Relaxed point defects in BaAu2O4 (I41/a)

Each is one defect in a periodic cell, named by the atoms that it adds and removes. Nearby atoms may have rearranged, and its site needn't be the most stable one. Unless it was free, the lattice is the bulk crystal's, which may come from another functional.

O in place of one Au atom (Au19Ba10O41, charge +2, atomic moments summing to 0.8 μB), loosely relaxed in r2SCAN:
70
Lattice="0 0 -10.269 9.7088 3.2363 -5.1345 3.2363 -9.7088 -5.1345" pbc="T T T"
O 11.818 -6.543 -18.683
Au 11.324 -4.834 -17.939
O 8.764 -6.573 -17.17
O 10.681 -3.124 -17.158
Ba 6.493 -8.056 -16.726
O 11.421 -5.773 -16.17
O 8.018 -3.898 -16.221
Au 9.706 -6.483 -15.404
Au 9.721 -3.219 -15.398
Au 9.707 -0.012 -15.392
O 7.991 -7.154 -14.603
O 11.424 -2.549 -14.576
O 7.982 -0.645 -14.59
O 5.157 -8.914 -14.509
Ba 6.491 -4.848 -14.131
O 10.671 -6.415 -13.659
O 4.217 -6.357 -13.639
O 8.76 -3.318 -13.647
O 10.638 0.093 -13.626
Au 4.884 -8.053 -12.811
Au 4.847 -1.617 -12.83
Au 8.081 -1.609 -12.838
O 7.444 -6.388 -12.021
O 5.519 -3.32 -12.022
O 7.39 0.095 -12.027
Ba 3.255 -4.839 -11.539
Ba 9.715 -4.828 -11.543
Ba 9.701 1.61 -11.493
O 4.743 -7.137 -11.061
O 1.713 -2.627 -11.071
O 8.192 -2.58 -11.089
O 4.715 -0.662 -11.081
Au 6.473 -6.468 -10.27
Au 6.481 -3.232 -10.269
Au 6.428 -0.021 -10.274
O 8.189 -5.827 -9.463
O 8.149 0.582 -9.462
O 4.765 -3.869 -9.447
O 11.245 -3.899 -9.444
Ba 3.198 -8.038 -8.987
Ba 3.197 -1.638 -8.975
Ba 9.731 -1.641 -8.988
O 5.504 -6.552 -8.523
O 7.448 -3.151 -8.52
O 5.489 -0.111 -8.514
Au 8.106 -4.859 -7.708
Au 1.617 -4.84 -7.68
Au 4.856 -4.843 -7.698
Au 4.851 1.605 -7.703
Au 8.137 1.587 -7.748
O 2.274 -6.552 -6.864
O 4.199 -3.133 -6.886
O 2.245 -0.079 -6.854
O 8.775 -0.109 -6.892
Ba 6.482 -1.633 -6.429
O 8.273 2.718 -6.088
O 4.953 -5.814 -5.948
O 1.537 -3.875 -5.927
O 4.941 0.641 -5.944
O 9.675 2.933 -5.676
Au 3.249 -6.48 -5.119
Au 3.255 -3.218 -5.128
Au 3.221 0.006 -5.111
O 4.964 -2.564 -4.318
O 1.499 -0.598 -4.254
Ba 6.467 1.594 -3.894
O 2.312 -3.315 -3.367
O 4.198 0.099 -3.369
Au 1.594 -1.645 -2.541
O 0.765 0.023 -1.676
